Relaxed structures from a DFT study of the coincidence interface of RhAl(110) with O-terminated α-quartz SiO2(0001)

They can include metastable forms and reference structures, such as a clean host or a free molecule. Learned potentials proposed many of the starting structures, and made any amorphous part.

A slab (Al60O72Rh60Si30), relaxed in r2SCAN with the first 38 atoms held:
222
Lattice="0 8.4245 0 -14.8926 0 0 0 0 34.873" pbc="T T F"
Si -5.124 2.963 15.137
Si -7.64 7.001 15.085
Si -2.621 7.113 15.108
Si -10.2 2.522 15.168
Si -0.187 2.791 15.169
Si -12.622 6.788 15.202
O -1.436 8.026 15.691
O -3.936 3.695 15.917
O -11.61 2.439 15.971
O -14.025 6.661 16.001
O -8.972 6.839 16.001
O -6.437 7.47 16.035
O -1.427 2.673 16.212
O -6.325 2.756 16.213
O -9.072 2.813 16.303
O -14.062 3.467 16.303
O -3.624 6.865 16.36
O -11.574 7.215 16.42
Al -0.347 7.652 16.989
Al -12.498 3.417 17.209
Al -9.851 7.687 17.28
Al -3.614 3.521 17.624
Al -6.742 3.624 17.695
Al -0.682 3.594 17.655
Al -6.663 7.776 17.742
Al -9.607 3.589 17.819
Al -3.73 7.872 17.814
Rh -2.1 1.331 17.918
Al -12.58 7.769 17.916
Rh -14.121 1.271 18.01
Rh -8.294 1.283 17.985
Rh -11.153 1.367 18.013
Rh -5.258 1.433 17.979
Rh -11.218 5.459 18.011
Rh -14.064 5.607 17.992
Rh -8.238 5.644 17.986
Rh -5.18 5.597 18.017
Rh -2.211 5.625 17.991
O -8.515 1.432 6.432
O -11.186 5.617 6.428
O -13.629 1.387 6.535
O -5.909 5.672 6.512
O -3.479 1.522 6.575
O -1.115 5.65 6.633
O -10.2 6.412 7.429
O -12.659 2.249 7.495
O -7.593 2.175 7.531
O -5.069 6.464 7.64
O -0.174 6.49 7.638
O -2.605 2.328 7.667
Si -8.577 0.958 7.976
Si -11.123 5.195 7.987
Si -13.532 1.022 8.107
Si -3.511 1.055 8.124
Si -6.008 5.202 8.056
Si -1.079 5.262 8.203
O -10.441 3.843 8.478
O -7.978 7.992 8.464
O -5.355 3.85 8.579
O -12.788 8.139 8.636
O -2.808 8.145 8.633
O -0.367 3.94 8.737
O -9.817 1.322 8.939
O -7.295 5.51 8.977
O -12.311 5.563 9.017
O -4.778 1.342 9.081
O -14.723 1.38 9.138
O -2.295 5.626 9.202
Si -10.339 2.699 9.603
Si -7.863 6.88 9.62
Si -5.332 2.72 9.726
Si -12.782 6.944 9.713
Si -0.342 2.754 9.824
Si -2.819 7.038 9.804
O -11.781 2.413 10.284
O -6.801 2.453 10.343
O -9.303 6.547 10.287
O -14.251 6.753 10.355
O -4.293 6.848 10.422
O -1.808 2.518 10.454
O -9.311 3.184 10.753
O -6.853 7.436 10.754
O -4.324 3.213 10.894
O -11.757 7.294 10.917
O -14.202 3.15 11.013
O -1.801 7.517 10.975
Si -7.866 2.989 11.442
Si -12.698 2.883 11.532
Si -10.264 7.072 11.481
Si -5.427 7.291 11.494
Si -2.883 2.975 11.577
Si -0.333 7.207 11.563
O -9.709 0.057 12.024
O -7.382 4.404 12.038
O -5.064 0.286 12.181
O -12.103 4.23 12.186
O -14.663 0.085 12.333
O -2.416 4.351 12.285
O -0.384 5.995 12.624
O -5.513 6.141 12.621
O -12.675 1.738 12.676
O -2.969 1.803 12.683
O -7.993 1.929 12.656
O -10.281 6.01 12.711
Si -8.842 0.689 13.228
Si -6.446 4.977 13.228
Si -4.03 0.768 13.337
Si -13.635 0.683 13.423
Si -11.172 4.831 13.358
Si -1.37 4.955 13.353
O -5.534 3.796 13.815
O -0.443 3.764 13.932
O -3.282 7.865 13.85
O -7.838 8.034 13.856
O -10.247 3.71 14.053
O -12.719 7.949 14.086
O -9.864 1.148 14.402
O -7.354 5.55 14.427
O -12.143 5.42 14.525
O -14.444 1.425 14.614
O -4.744 1.477 14.59
O -2.115 5.67 14.581
Al -0.717 1.44 19.933
Al -6.71 1.458 19.921
Al -3.685 1.47 19.869
Rh -2.199 3.541 19.913
Rh -14.126 3.566 19.932
Al -6.685 5.681 19.916
Al -3.69 5.666 19.941
Al -0.727 5.672 19.906
Al -9.661 1.447 19.961
Al -12.639 1.46 19.959
Rh -11.143 3.544 19.984
Rh -8.151 3.573 19.953
Rh -5.187 3.57 19.952
Al -12.633 5.648 19.984
Al -9.667 5.675 19.955
Rh -14.135 7.741 19.989
Rh -11.119 7.765 19.981
Rh -8.164 7.777 19.982
Rh -5.188 7.795 19.954
Rh -2.221 7.798 19.967
Rh -5.185 1.466 22.04
Al -12.64 3.56 22.023
Al -9.66 3.567 22.022
Al -6.663 3.571 22.019
Al -3.695 3.565 21.998
Al -0.712 3.564 21.991
Rh -2.207 5.665 22.043
Al -12.635 7.774 22.016
Al -9.641 7.777 22.043
Al -6.683 7.784 22.015
Al -3.69 7.788 22.005
Al -0.728 7.775 22.024
Rh -14.125 1.455 22.053
Rh -11.144 1.459 22.079
Rh -8.166 1.479 22.064
Rh -2.21 1.478 22.051
Rh -14.13 5.67 22.071
Rh -11.143 5.674 22.074
Rh -8.16 5.67 22.067
Rh -5.186 5.687 22.051
Al -6.669 1.471 24.146
Al -3.7 1.47 24.141
Al -0.723 1.468 24.146
Rh -14.125 3.57 24.135
Rh -11.145 3.576 24.146
Rh -8.163 3.576 24.144
Rh -5.184 3.577 24.131
Rh -2.209 3.576 24.13
Al -3.697 5.68 24.142
Rh -14.125 7.787 24.142
Rh -11.144 7.786 24.148
Rh -8.161 7.792 24.144
Rh -5.185 7.79 24.132
Rh -2.211 7.787 24.13
Al -12.636 1.465 24.158
Al -9.653 1.47 24.162
Al -12.637 5.679 24.158
Al -9.651 5.679 24.16
Al -6.674 5.682 24.152
Al -0.723 5.676 24.152
Rh -14.126 1.469 26.209
Rh -11.145 1.47 26.215
Rh -8.162 1.47 26.211
Rh -5.185 1.471 26.204
Rh -2.21 1.468 26.202
Rh -14.125 5.68 26.209
Rh -11.144 5.681 26.214
Rh -8.163 5.684 26.212
Rh -5.184 5.682 26.203
Rh -2.21 5.683 26.203
Al -12.636 3.574 26.277
Al -9.653 3.575 26.279
Al -6.674 3.576 26.273
Al -3.696 3.575 26.267
Al -0.721 3.574 26.27
Al -12.634 7.787 26.279
Al -9.655 7.788 26.28
Al -6.672 7.788 26.275
Al -3.698 7.788 26.269
Al -0.721 7.787 26.272
Rh -14.126 3.575 28.264
Rh -11.144 3.576 28.267
Rh -8.163 3.576 28.265
Rh -5.184 3.575 28.259
Rh -2.21 3.575 28.258
Rh -14.125 7.787 28.263
Rh -11.145 7.787 28.268
Rh -8.162 7.788 28.266
Rh -5.185 7.788 28.26
Rh -2.21 7.787 28.259
Al -12.637 1.47 28.425
Al -9.652 1.469 28.425
Al -6.671 1.47 28.424
Al -3.697 1.469 28.422
Al -0.723 1.469 28.423
Al -12.636 5.681 28.426
Al -9.654 5.682 28.426
Al -6.671 5.681 28.424
Al -3.697 5.681 28.422
Al -0.722 5.681 28.424

A slab (Al60O72Rh60Si30), relaxed in r2SCAN with the first 38 atoms held:
222
Lattice="0 8.4245 0 -14.8926 0 0 0 0 34.6401" pbc="T T F"
Si -10.2 2.522 14.935
Si -0.187 2.791 14.936
Si -5.124 2.963 14.904
Si -7.64 7.001 14.852
Si -2.621 7.113 14.875
Si -12.622 6.788 14.969
O -1.436 8.026 15.458
O -11.61 2.439 15.738
O -3.936 3.695 15.684
O -14.025 6.661 15.768
O -8.972 6.839 15.768
O -6.437 7.47 15.802
O -1.427 2.673 15.979
O -6.325 2.756 15.98
O -9.072 2.813 16.07
O -14.062 3.467 16.07
O -3.624 6.865 16.127
O -11.574 7.215 16.188
Al -0.347 7.652 16.756
Al -12.498 3.417 16.976
Al -9.851 7.687 17.047
Al -3.614 3.521 17.391
Al -0.682 3.594 17.422
Al -6.742 3.624 17.463
Al -6.663 7.776 17.509
Al -9.607 3.589 17.586
Al -3.73 7.872 17.581
Rh -2.1 1.331 17.685
Rh -5.258 1.433 17.746
Al -12.58 7.769 17.683
Rh -14.121 1.271 17.777
Rh -8.294 1.283 17.752
Rh -11.153 1.367 17.781
Rh -11.218 5.459 17.778
Rh -14.064 5.607 17.759
Rh -8.238 5.644 17.753
Rh -5.18 5.597 17.784
Rh -2.211 5.625 17.758
O -8.517 1.431 6.209
O -11.182 5.616 6.205
O -13.62 1.394 6.312
O -5.937 5.657 6.281
O -3.483 1.517 6.353
O -1.122 5.643 6.408
O -10.195 6.41 7.206
O -7.596 2.175 7.306
O -12.65 2.251 7.277
O -2.609 2.322 7.446
O -5.079 6.451 7.396
O -0.18 6.486 7.409
Si -8.576 0.956 7.753
Si -11.12 5.194 7.763
Si -6.018 5.193 7.827
Si -13.527 1.023 7.883
Si -3.516 1.048 7.901
Si -1.082 5.259 7.978
O -7.976 7.991 8.24
O -10.438 3.842 8.256
O -5.362 3.844 8.352
O -12.787 8.136 8.408
O -2.813 8.138 8.407
O -0.366 3.941 8.515
O -9.817 1.32 8.716
O -7.298 5.507 8.756
O -12.308 5.562 8.793
O -4.782 1.336 8.86
O -14.72 1.379 8.912
O -2.296 5.621 8.981
Si -10.339 2.697 9.379
Si -7.865 6.878 9.397
Si -5.334 2.717 9.501
Si -12.783 6.943 9.486
Si -0.342 2.752 9.598
Si -2.821 7.033 9.58
O -11.782 2.411 10.058
O -6.803 2.45 10.121
O -9.307 6.548 10.061
O -14.253 6.751 10.125
O -1.807 2.512 10.227
O -4.296 6.844 10.198
O -9.313 3.182 10.531
O -6.856 7.433 10.533
O -4.323 3.213 10.666
O -11.761 7.298 10.692
O -1.802 7.515 10.75
O -14.202 3.147 10.789
Si -7.867 2.99 11.218
Si -12.698 2.884 11.305
Si -2.882 2.976 11.349
Si -10.267 7.075 11.254
Si -0.333 7.207 11.335
Si -5.428 7.291 11.27
O -9.71 0.06 11.794
O -7.381 4.407 11.808
O -5.063 0.288 11.951
O -12.103 4.232 11.956
O -14.661 0.088 12.099
O -2.412 4.353 12.051
O -7.992 1.932 12.434
O -0.38 5.999 12.398
O -5.511 6.144 12.4
O -12.671 1.741 12.452
O -2.97 1.806 12.457
O -10.282 6.014 12.485
Si -8.842 0.689 12.999
Si -6.445 4.977 13
Si -4.029 0.769 13.108
Si -11.172 4.832 13.129
Si -1.368 4.956 13.123
Si -13.634 0.684 13.192
O -5.533 3.794 13.581
O -3.281 7.866 13.617
O -7.838 8.032 13.622
O -0.441 3.764 13.699
O -10.246 3.71 13.82
O -12.719 7.948 13.852
O -9.865 1.146 14.173
O -7.355 5.548 14.199
O -12.143 5.418 14.296
O -2.116 5.669 14.349
O -14.445 1.424 14.383
O -4.745 1.476 14.361
Al -3.685 1.47 19.637
Al -9.661 1.447 19.729
Al -0.717 1.44 19.7
Al -12.639 1.46 19.726
Al -6.71 1.458 19.688
Rh -2.199 3.541 19.68
Rh -14.126 3.566 19.699
Rh -8.151 3.573 19.72
Rh -5.187 3.57 19.719
Al -9.667 5.675 19.722
Al -6.685 5.681 19.683
Al -3.69 5.666 19.709
Al -0.727 5.672 19.674
Rh -11.119 7.765 19.748
Rh -8.164 7.777 19.749
Rh -5.188 7.795 19.721
Rh -2.221 7.798 19.734
Rh -11.143 3.544 19.751
Al -12.633 5.648 19.751
Rh -14.135 7.741 19.756
Rh -14.125 1.455 21.82
Rh -11.144 1.459 21.846
Rh -8.166 1.479 21.831
Rh -5.185 1.466 21.807
Rh -2.21 1.478 21.818
Al -12.64 3.56 21.79
Al -9.66 3.567 21.789
Al -6.663 3.571 21.786
Al -3.695 3.565 21.765
Al -0.712 3.564 21.758
Rh -14.13 5.671 21.838
Rh -11.143 5.674 21.841
Rh -8.16 5.671 21.834
Rh -5.186 5.687 21.818
Rh -2.207 5.665 21.81
Al -12.635 7.774 21.784
Al -9.641 7.777 21.81
Al -6.683 7.784 21.782
Al -3.69 7.788 21.772
Al -0.728 7.775 21.791
Al -12.636 1.465 23.925
Al -9.653 1.47 23.929
Al -6.669 1.471 23.914
Al -3.7 1.47 23.908
Al -0.723 1.468 23.914
Rh -14.125 3.57 23.902
Rh -11.145 3.576 23.914
Rh -8.163 3.576 23.911
Rh -5.184 3.577 23.898
Rh -2.209 3.576 23.897
Al -12.636 5.679 23.925
Al -9.651 5.679 23.928
Al -6.674 5.682 23.919
Al -3.697 5.68 23.909
Al -0.723 5.676 23.919
Rh -14.125 7.787 23.909
Rh -11.144 7.786 23.915
Rh -8.161 7.792 23.912
Rh -5.185 7.79 23.9
Rh -2.211 7.787 23.897
Rh -14.126 1.469 25.976
Rh -11.145 1.47 25.982
Rh -8.161 1.47 25.979
Rh -5.185 1.471 25.971
Rh -2.21 1.469 25.969
Al -12.636 3.574 26.044
Al -9.653 3.575 26.046
Al -6.674 3.576 26.04
Al -3.696 3.575 26.035
Al -0.721 3.574 26.038
Rh -14.125 5.68 25.976
Rh -11.144 5.682 25.982
Rh -8.163 5.684 25.979
Rh -5.184 5.682 25.97
Rh -2.21 5.683 25.97
Al -12.634 7.787 26.046
Al -9.655 7.788 26.047
Al -6.672 7.788 26.042
Al -3.698 7.788 26.036
Al -0.721 7.787 26.039
Rh -14.126 3.575 28.031
Rh -11.144 3.576 28.034
Rh -8.163 3.576 28.032
Rh -5.184 3.576 28.026
Rh -2.21 3.575 28.025
Rh -14.125 7.787 28.031
Rh -11.145 7.788 28.035
Rh -8.162 7.788 28.033
Rh -5.185 7.788 28.027
Rh -2.21 7.787 28.026
Al -12.637 1.47 28.193
Al -9.652 1.469 28.192
Al -6.671 1.47 28.191
Al -3.697 1.469 28.189
Al -0.723 1.469 28.19
Al -12.636 5.681 28.193
Al -9.654 5.682 28.193
Al -6.671 5.681 28.191
Al -3.697 5.681 28.19
Al -0.722 5.681 28.191
